Relaxed structures: Sc2ZrAs2Se2

One point defect at a time was put into Sc2ZrAs2Se2: As vacancy (6-fold site); Se interstitial. The perfect cell has 28 atoms. Its lattice was held, and the atoms relaxed.

Sc2ZrAs2Se2 (Pmmm), relaxed in PBEsol (VASP):
{"group": "Pmmm", "cell": {"a": 5.335, "b": 5.352, "c": 5.365}, "sites": [["As", "1f", 0.5, 0.5, 0], ["As", "1g", 0, 0.5, 0.5], ["Sc", "1c", 0, 0, 0.5], ["Sc", "1h", 0.5, 0.5, 0.5], ["Se", "1a", 0, 0, 0], ["Se", "1d", 0.5, 0, 0.5], ["Zr", "1e", 0, 0.5, 0]]}

A neutral As vacancy (6-fold site) in Sc2ZrAs2Se2 (Pmmm), 28-atom cell, relaxed in PBEsol (VASP):
{"group": "Immm", "cell": {"a": 10.671, "b": 10.705, "c": 10.731}, "sites": [["As", "2b", 0, 0.5, 0.5], ["As", "2c", 0, 0, 0.5], ["As", "2d", 0, 0.5, 0], ["As", "8m", 0.2483, 0, 0.2484], ["Sc", "4e", 0.2498, 0.5, 0.5], ["Sc", "4f", 0.2487, 0.5, 0], ["Sc", "4g", 0, 0.2521, 0], ["Sc", "4h", 0, 0.2513, 0.5], ["Se", "8l", 0, 0.2481, 0.248], ["Se", "8n", 0.2481, 0.2481, 0], ["Zr", "4i", 0, 0, 0.257], ["Zr", "4j", 0, 0.5, 0.2506]]}

A neutral Se interstitial in Sc2ZrAs2Se2 (Pmmm), 28-atom cell, relaxed in PBEsol (VASP):
{"group": "C2/m", "cell": {"a": 15.115, "b": 10.731, "c": 10.671, "beta": 134.91}, "sites": [["As", "4i", 0.2491, 0.5, 0.5031], ["As", "4i", 0.2494, 0.5, 0.0014], ["As", "8j", 0.2499, 0.2502, 0.2484], ["Sc", "4e", 0.25, 0.25, 0], ["Sc", "4f", 0.25, 0.25, 0.5], ["Sc", "4g", 0, 0.2285, 0], ["Sc", "4h", 0, 0.2482, 0.5], ["Se", "2b", 0, 0.5, 0], ["Se", "2c", 0, 0, 0.5], ["Se", "2d", 0, 0.5, 0.5], ["Se", "4i", 0.0449, 0, 0.1735], ["Se", "8j", 0.0023, 0.2741, 0.2537], ["Zr", "4i", 0.2435, 0.5, 0.7529], ["Zr", "4i", 0.248, 0.5, 0.2431]]}
